Relaxed structures: amorphous Ta47Lu27Hf26 oxide

A learned potential made each cell by melting and quenching, and DFT then relaxed it at 0 K.

A cell of the glass, with its volume free (Hf8Lu9O67Ta15), relaxed in r2SCAN+rVV10:
99
Lattice="10.9595 0 0 0 10.9595 0 0 0 10.9595" pbc="T T T"
O 1.333 6.707 0.019
Ta 4.387 8.683 0.041
O 4.264 1.85 0.165
Hf 10.955 1.462 0.395
O 3.556 4.304 0.471
O 5.073 10.328 0.559
Lu 8.933 9.491 0.729
O 2.813 9.119 1.133
Ta 4.423 5.734 1.154
O 10.307 7.691 1.175
Lu 3.231 0.351 1.343
O 6.188 5.011 1.423
O 5.336 7.687 1.453
O 10.353 2.812 1.568
O 7.151 2.161 1.662
O 9.577 0.356 1.892
O 7.194 10.264 2.033
O 1.15 0.581 2.057
Lu 1.428 7.768 2.058
O 7.997 7.91 2.114
O 3.098 6.248 2.41
O 8.806 4.984 2.451
Ta 7.184 3.892 2.666
Hf 9.452 6.758 2.935
Ta 6.398 8.543 2.994
Ta 7.728 0.837 3.111
O 3.663 1.275 3.228
O 0.388 6.052 3.186
Lu 10.735 3.737 3.32
O 10.903 9.114 3.258
O 4.794 9.606 3.254
Ta 10.864 0.043 3.393
O 5.474 3.591 3.503
O 1.892 3.929 3.623
O 8.412 2.581 3.825
O 6.079 6.973 4.032
O 6.235 0.767 4.184
Ta 2.268 5.608 4.229
O 9.017 10.904 4.253
Ta 4.333 0.067 4.393
O 2.016 7.624 4.418
O 0.02 1.749 4.467
O 7.373 4.718 4.554
O 7.214 9.065 4.695
O 2.668 10.122 4.744
O 4.033 5.547 4.784
O 8.903 7.15 4.843
O 10 4.512 5.194
Ta 5.505 4.404 5.25
O 0.286 10.47 5.516
Lu 9.327 9.258 5.673
Ta 6.911 7.35 5.807
Hf 8.504 3.401 5.902
Ta 1.803 8.834 5.897
O 2.094 1.918 6.082
O 1.67 5.206 6.119
O 6.55 2.989 6.218
O 4.66 0.06 6.324
O 4.127 3.468 6.275
Ta 0.367 1.311 6.375
O 0.12 8.067 6.361
O 6.075 5.813 6.5
Lu 10.195 6.076 6.611
O 9.34 1.705 6.692
O 5.979 8.547 6.976
Ta 2.381 3.636 7.097
O 3.029 7.913 7.053
O 8.336 7.446 7.205
O 8.385 10.09 7.434
Lu 5.236 1.782 7.466
O 2.196 10.234 7.49
O 0.541 3.046 7.603
O 9.038 4.378 7.644
Hf 4.324 9.606 7.857
O 10.952 0.311 8.106
O 3.333 2.283 8.346
Hf 8.736 0.811 8.553
O 0.203 5.887 8.624
O 7.051 1.815 8.741
O 2.703 4.642 8.72
Hf 7.503 8.755 8.662
O 5.063 0.129 8.885
Lu 2.327 6.797 8.987
Hf 10.3 3.921 9.205
O 0.57 8.393 9.167
Ta 1.199 10.194 9.253
O 5.62 8.583 9.442
O 3.056 9.094 9.526
O 9.585 2.097 9.86
O 8.844 7.971 9.949
O 7.823 10.452 9.981
Hf 2.868 2.905 10.146
Ta 10.5 6.902 10.3
O 1.928 0.711 10.404
O 0.909 3.127 10.375
O 4.026 6.707 10.502
O 10.638 10.432 10.546
Lu 6.168 0.995 10.64
O 9.673 5.248 10.578

A cell of the glass, with its volume free (Hf9Lu9O69Ta15), relaxed in r2SCAN+rVV10:
102
Lattice="11.0363 0 0 0 11.0363 0 0 0 11.0363" pbc="T T T"
Ta 8.072 3.968 0.054
O 10.614 5.785 0.084
O 9.666 2.817 0.32
O 9.568 8.224 0.294
O 1.011 1.002 0.401
O 4.442 4.241 0.562
O 5.482 8.516 0.569
O 2.762 7.025 0.837
O 7.894 9.986 0.774
Hf 5.823 10.5 0.919
O 6.731 2.929 1.004
O 1.626 4.469 0.983
O 3.582 10.141 1.133
Ta 2.709 0.837 1.259
O 4.708 1.381 1.371
Hf 10.66 4.303 1.547
O 8.635 4.715 1.753
Ta 4.023 8.047 1.755
Ta 3.223 4.233 1.98
Lu 7.121 6.419 2.035
Ta 9.412 9.047 2.135
O 2.656 2.466 2.404
O 4.977 6.489 2.443
O 11 8.263 2.518
O 6.488 0.321 2.648
O 1.507 0.085 2.771
O 10.635 2.602 2.847
Hf 6.233 2.312 2.867
O 8.175 8.004 2.943
O 9.72 10.79 2.886
O 5.412 9.11 3.033
O 10.92 5.235 3.263
O 2.887 8.329 3.328
O 4.738 3.611 3.365
O 2.791 5.347 3.47
Ta 0.059 0.914 3.64
Lu 1.209 6.908 3.573
O 3.802 0.205 3.913
O 7.839 2.552 3.975
O 7.038 5.54 3.967
Ta 5.552 10.457 4.274
Lu 4.837 5.548 4.469
O 1.309 2.14 4.689
Lu 3.434 2.171 4.81
Lu 10.865 3.735 4.798
Lu 2.306 9.817 4.797
O 5.717 1.51 4.858
O 7.333 10.651 5.005
O 0.754 8.28 5.18
O 9.696 1.64 5.338
O 0.38 10.852 5.253
Ta 7.656 1.428 5.523
O 0.774 5.946 5.747
Hf 7.81 5.751 5.786
O 9.123 7.345 5.822
O 4.556 9.616 5.817
O 3.467 4.076 5.909
O 6.014 4.512 6.04
O 6.227 7.209 5.985
O 3.393 6.766 6.138
O 9.346 4.439 6.163
Ta 10.744 7.598 6.587
Ta 2.242 5.18 6.736
O 3.322 1.141 6.805
Hf 10.382 0.435 6.892
O 0.989 3.637 6.868
O 8.408 0.235 7.141
O 7.104 2.537 7.059
O 2.313 9.564 7.051
Ta 4.862 7.411 7.2
O 10.752 9.351 7.476
Ta 4.129 10.577 7.566
O 5.806 0.303 7.752
Ta 6.086 4.235 7.883
O 7.536 5.489 7.881
Hf 10.294 4.025 8.006
O 9.669 2.129 8.145
O 10.621 6.3 8.106
O 5.023 5.887 8.249
O 0.81 0.765 8.302
O 4.806 8.839 8.36
Lu 2.444 2.43 8.52
Hf 7.352 1.216 8.648
O 2.386 5.127 8.572
O 4.576 3.184 8.68
Ta 1.398 9.745 8.753
O 8.311 8.575 8.974
O 3.042 10.664 9.193
O 1.542 8.03 9.366
O 6.897 3.134 9.538
O 0.605 3.231 9.458
O 9.093 4.44 9.502
Lu 9.034 6.595 9.737
O 8.775 0.595 9.952
O 10.859 10.208 9.989
Hf 10.693 1.537 10.076
Ta 8.997 9.698 10.221
O 6.083 0.662 10.312
Lu 1.537 6.081 10.373
O 3.15 1.868 10.549
Hf 5.073 2.523 10.661
O 7.373 5.768 10.921

A cell of the glass, with its volume free (Hf8Lu8O68Ta16), relaxed in r2SCAN+rVV10:
100
Lattice="10.9199 0 0 0 10.9199 0 0 0 10.9199" pbc="T T T"
Lu 6.888 7.955 0.28
O 1.649 1.422 0.367
O 9.036 9.041 0.533
Ta 5.093 0.216 0.76
O 9.6 5.14 0.833
O 4.212 1.76 1.316
O 6.523 3.144 1.255
O 5.283 9.079 1.331
O 10.682 0.133 1.475
Hf 8.504 10.803 1.47
O 1.78 4.615 1.65
O 3.284 10.426 1.715
O 4.067 6.565 1.787
O 1.773 8.29 1.775
Lu 7.796 4.648 1.942
O 7.569 6.792 1.888
Ta 1.523 0.415 2.103
Ta 3.648 8.459 2.11
O 6.436 0.545 2.275
O 10.468 7.239 2.506
O 9.453 3.322 2.65
Lu 10.809 5.059 2.763
Ta 3.124 5.335 2.889
O 7.909 9.422 2.959
Lu 5.422 2.473 3.074
O 1.202 1.858 3.151
O 3.732 3.684 3.181
O 8.923 0.755 3.356
Hf 8.541 7.508 3.416
Ta 0.911 8.11 3.532
O 1.235 10.118 3.629
O 6.458 4.451 3.654
O 1.646 6.248 3.813
O 3.435 8.422 3.917
Hf 10.243 2.182 4.039
O 9.102 5.644 4.12
Ta 7.215 10.906 4.25
O 10.083 8.522 4.51
O 3.949 1.205 4.599
O 0.113 3.953 4.648
O 4.231 5.851 4.553
O 6.918 7.107 4.633
O 6.664 1.748 4.805
O 5.844 9.794 4.78
Ta 6.031 5.473 5.183
O 1.432 8.281 5.497
O 9.022 2.533 5.811
Lu 1.869 10.474 5.773
O 0.422 1.405 5.867
Hf 9.744 4.723 5.949
O 8.18 10.519 5.859
O 5.297 3.679 5.962
Lu 3.263 7.176 5.968
Ta 4.135 2.02 6.212
O 2.701 3.367 6.24
O 10.847 6.306 6.293
Lu 6.679 8.614 6.318
O 7.605 4.828 6.382
Ta 10.381 8.114 6.41
O 10.861 10.02 6.639
Hf 7.072 2.789 6.712
O 5.534 6.713 6.783
O 8.596 7.783 6.794
Hf 9.634 0.665 6.989
O 2.786 0.961 7.114
O 3.552 8.984 7.178
O 5.628 1.384 7.325
Ta 1.371 2.607 7.34
O 0.066 3.911 7.441
O 2.416 6.336 7.698
O 8.119 1.636 8.038
O 6.049 9.668 8.109
O 0.288 8.158 8.24
O 0.008 1.337 8.464
Lu 7.012 5.933 8.53
O 6.36 3.766 8.569
O 8.842 10.161 8.603
O 9.006 5.035 8.793
Ta 4.369 8.911 8.897
Hf 6.941 0.318 8.985
O 2.292 2.815 8.96
Ta 1.575 6.989 9.167
O 8.143 7.637 9.446
O 5.438 7.508 9.525
Ta 9.696 8.745 9.697
O 2.82 8.122 9.936
O 1.424 5.206 9.959
O 0.162 10.131 10.045
O 4.296 10.416 10.016
Ta 10.301 4.966 10.085
O 5.862 1.57 10.214
O 10.683 6.962 10.172
Ta 10.793 1.064 10.368
Ta 5.83 3.596 10.435
O 0.027 3.151 10.485
O 4.073 4.125 10.659
O 6.746 5.276 10.671
O 8.968 1.152 10.799
Hf 2.206 3.422 10.832
O 6.938 10.336 10.89

A cell of the glass, with its volume free (Hf9Lu9O69Ta15), relaxed in r2SCAN+rVV10:
102
Lattice="10.9967 0 0 0 10.9967 0 0 0 10.9967" pbc="T T T"
O 4.714 1.174 0.309
O 0.567 3.693 0.339
O 10.798 1.138 0.582
Ta 9.931 2.918 0.566
O 6.957 6.367 0.685
O 4.74 9.421 0.66
O 7.681 8.859 0.973
O 4.495 3.703 1.22
Ta 9.217 7.748 1.36
O 9.999 9.641 1.452
O 2.453 10.668 1.533
Ta 5.833 2.461 1.558
Lu 2.302 3.099 1.645
O 2.561 8.014 1.718
O 7.012 4.144 1.837
O 6.313 0.473 1.912
O 8.556 1.917 1.861
Ta 1.119 9.183 1.914
Ta 4.312 10.857 1.868
Hf 8.222 10.749 2.08
O 0.002 7.545 2.226
O 9.871 3.979 2.453
O 2.045 5.02 2.567
O 8.651 6.588 2.705
O 5.467 7.379 2.679
O 4.199 1.782 2.847
Hf 6.774 5.877 2.96
Lu 3.433 6.506 3.144
O 1.025 2.242 3.152
O 7.439 9.523 3.45
Ta 8.537 3.061 3.505
Lu 0.193 5.718 3.458
O 4.522 10.002 3.515
O 6.537 2.491 3.569
O 0.893 9.828 3.618
O 9.487 0.098 3.663
O 4.945 4.777 3.891
O 8.001 4.713 4.316
Hf 5.905 8.757 4.27
Ta 4.705 2.977 4.434
O 1.844 7.147 4.43
O 6.87 6.903 4.836
Ta 10.534 10.212 4.948
Hf 0.975 2.453 5.029
O 9.488 2.493 4.985
O 2.968 2.735 5.063
O 0.762 4.462 5.219
O 4.256 7.416 5.18
O 10.109 6.437 5.3
O 9.221 9.288 5.829
O 0.3 0.649 5.948
Ta 8.453 5.921 5.954
O 0.889 9.03 6.011
O 5.439 2.598 6.113
Ta 2.426 7.888 6.084
O 6.127 9.062 6.36
O 6.731 4.955 6.495
O 3.324 9.718 6.459
Hf 5.612 6.751 6.634
O 9.354 4.533 6.955
O 1.909 6.277 6.991
Ta 0.359 4.959 7.059
O 0.268 2.943 7.18
O 4.43 5.18 7.153
Lu 9.213 2.247 7.275
O 7.722 7.099 7.265
Lu 8.178 9.223 7.647
Lu 1.611 10.588 7.552
Ta 5.769 3.737 7.657
O 4.131 7.667 7.839
Hf 4.821 9.704 7.829
O 8.406 0.344 7.884
O 2.354 1.59 8.055
O 10.533 6.452 8.079
O 7.331 2.794 8.183
O 5.391 0.606 8.317
O 1.47 8.622 8.451
O 1.433 4.451 8.644
Lu 3.273 5.693 8.902
O 0.21 0.462 9.011
O 4.424 3.317 8.968
Hf 0.931 2.545 9.246
O 6.364 5.144 9.161
O 6.373 9.038 9.191
O 9.788 9.123 9.203
O 3.353 10.317 9.214
Lu 7.147 1.001 9.435
Hf 3.795 1.404 9.442
Ta 0.148 7.591 9.381
O 9.842 2.545 9.597
O 1.662 6.744 10.149
O 4.43 7.006 10.402
Lu 2.915 8.566 10.472
Ta 10.315 10.635 10.457
O 2.349 2.156 10.613
O 6.774 2.714 10.823
O 8.925 4.501 10.812
Ta 7.127 4.659 10.786
O 9.818 7.011 10.793
O 8.492 0.062 10.852
Hf 6.024 8.079 10.94
O 0.809 9.311 10.899

A cell of the glass, with its volume free (Hf8Lu9O67Ta15), relaxed in r2SCAN+rVV10:
99
Lattice="10.897 0 0 0 10.897 0 0 0 10.897" pbc="T T T"
O 0.819 7.728 0.048
Hf 7.816 10.833 0.028
O 8.469 5.075 0.214
O 1.795 10.433 0.333
O 9.642 9.695 0.411
O 5.834 3.824 0.463
O 6.295 6.49 0.494
O 0.02 4.562 0.698
O 3.5 1.238 0.844
O 6.168 0.93 1.046
O 2.317 6.027 1.177
Lu 2.408 8.416 1.231
O 7.124 9.197 1.212
O 4.351 9.505 1.294
O 8.376 2.664 1.464
O 9.369 7.411 1.501
Hf 1.523 1.458 1.655
Ta 6.433 2.724 1.898
O 2.53 3.205 2.043
Ta 1.343 4.604 1.994
O 8.472 0.118 2.117
Lu 7.787 6.103 2.149
Ta 4.454 0.233 2.33
Ta 8.788 9.084 2.273
O 0.089 0.195 2.44
O 0.17 2.733 2.824
O 5.013 1.987 3.049
O 6.617 4.471 2.96
O 2.652 0.219 3.132
Hf 9.342 1.539 3.23
O 1.628 8.586 3.179
O 7.609 7.977 3.368
O 7.396 2.266 3.632
O 0.917 5.178 3.724
O 5.624 10.394 3.669
O 10.06 8.972 3.805
O 4.316 7.57 3.926
Ta 0.794 10.057 3.933
O 8.802 5.477 4.008
O 8.303 0.316 4.739
Ta 7.524 4.169 4.739
Lu 10.57 6.626 4.702
O 10.717 0.93 4.807
O 3.576 4.631 4.844
Lu 6.13 8.505 4.755
Hf 6.252 1.027 4.983
O 9.144 2.951 5.046
Lu 0.469 3.216 5.098
Ta 3.524 6.474 5.155
O 5.926 3.199 5.3
O 6.208 5.854 5.33
O 1.815 7.089 5.556
O 4.296 1.252 5.655
O 0.813 9.644 5.808
Ta 4.034 3.049 5.989
O 10.756 4.92 6.159
O 6.154 10.199 6.222
Ta 9.252 1.038 6.31
O 2.17 3.035 6.498
O 7.421 7.908 6.542
O 7.913 4.835 6.684
O 4.475 6.977 6.74
O 7.401 1.674 6.81
O 10.27 7.324 6.752
O 10.634 1.976 7.141
Ta 6.601 6.301 7.187
Ta 0.915 8.364 7.205
O 2.802 9.209 7.352
O 9.048 10.409 7.373
O 4.818 3.304 7.612
Hf 9.698 5.348 7.752
Hf 7.249 9.593 7.816
O 2.116 6.982 8.206
Ta 3.817 8.062 8.368
Hf 6.275 2.125 8.468
Lu 1.256 2.841 8.483
O 5.787 8.056 8.465
O 5.634 5.462 8.683
O 8.032 6.25 8.747
O 0.127 9.095 8.714
O 1.885 0.804 8.881
O 10.168 3.77 8.877
O 6.74 0.265 9.113
O 10.835 6.222 9.189
O 4.541 1.588 9.383
O 7.49 3.322 9.443
O 4.214 9.682 9.498
O 2.122 4.454 9.613
O 7.81 9.001 9.714
Ta 3.32 0.374 10.002
Ta 1.702 6.203 10.034
Lu 0.04 10.859 9.991
O 9.144 1.215 10.135
Ta 6.765 5.062 10.177
O 3.497 7.36 10.196
Lu 9.631 7.716 10.251
Hf 9.556 3.212 10.706
Lu 5.727 8.408 10.771
O 0.527 2.046 10.876

A cell of the glass, with its volume free (Hf8Lu9O67Ta15), relaxed in r2SCAN+rVV10:
99
Lattice="11.0587 0 0 0 11.0587 0 0 0 11.0587" pbc="T T T"
O 9.31 1.905 0.068
O 4.236 7.364 0.239
Lu 2.028 3.048 0.316
O 0.119 10.228 0.526
O 2.741 9.753 0.606
Ta 5.539 3.766 0.93
Lu 7.457 0.975 1.031
O 9.086 8.228 1.097
Hf 9.762 3.582 1.22
O 5.621 10.434 1.39
Ta 3.338 6.227 1.55
O 9.196 5.436 1.79
O 2.327 1.228 1.875
O 0.464 3.239 1.927
O 4.024 4.48 1.948
Ta 1.547 10.379 1.892
Lu 10.797 7.165 1.957
O 5.822 2.121 2.174
O 1.622 6.199 2.17
O 6.721 4.533 2.441
O 8.656 2.205 2.519
O 6.854 7.424 2.526
O 8.264 10.644 2.605
O 0.073 0.421 2.842
Hf 6.673 9.435 2.837
O 3.858 7.439 2.996
O 1.003 8.773 2.955
Lu 4.315 0.832 3.195
Ta 7.826 5.962 3.193
O 3.022 10.088 3.253
Hf 1.087 2.149 3.49
O 9.443 7.095 3.771
Ta 9.428 0.703 3.891
Lu 6.983 2.892 3.965
O 1.919 3.987 4.035
O 5.626 10.495 4.146
O 8.62 4.439 4.261
Ta 2.742 8.432 4.256
O 2.595 1.362 4.47
O 10.46 2.172 4.601
O 7.524 8.898 4.661
O 7.888 1.102 4.895
O 6.648 6.233 4.938
O 1.799 6.841 4.86
O 5.052 2.054 5.043
O 10.044 10.355 5.096
Hf 9.458 8.467 5.195
Ta 1.68 5.059 5.46
O 4.363 8.164 5.523
O 10.889 4.968 5.744
O 2.203 9.365 5.855
Ta 6.298 8.032 5.971
O 7.253 3.428 6.099
Lu 6.23 0.508 6.156
Ta 9.114 4.117 6.176
Hf 3.19 1.808 6.298
O 3.678 5.081 6.293
Lu 5.932 4.98 6.631
O 8.215 8.008 6.731
O 1.91 3.529 6.809
O 10.657 8.004 6.757
O 4.144 0.201 6.904
O 1.515 0.941 6.98
O 6.019 9.576 6.994
O 8.404 5.512 7.197
O 9.759 2.876 7.343
Lu 0.624 10.018 7.286
Hf 3.754 9.364 7.361
O 6.013 6.935 7.502
O 4.121 2.707 8.036
Ta 9.384 7.12 8.048
O 6.556 1.407 8.125
Lu 0.494 2.288 8.211
Ta 3.176 4.596 8.161
O 2.174 6.16 8.416
O 10.632 5.816 8.517
O 2.216 9.616 8.496
O 10.43 0.27 8.592
O 4.929 5.094 8.719
O 4.597 8.465 9.047
O 9.76 8.641 9.195
O 1.819 3.71 9.258
Ta 5.304 1.842 9.365
O 7.884 7.004 9.435
Hf 5.754 6.845 9.643
O 4.725 0.177 9.889
Ta 0.887 5.705 9.955
Ta 10.345 0.415 10.441
O 0.782 1.585 10.365
Ta 8.381 8.664 10.572
O 6.583 2.508 10.721
O 8.448 10.59 10.667
O 4.151 2.923 10.842
O 10.878 4.322 10.775
O 6.481 8.547 10.805
O 0.389 7.131 10.943
Hf 4.532 9.447 10.883
O 2.516 5.296 11.003
O 6.003 5.291 11.048
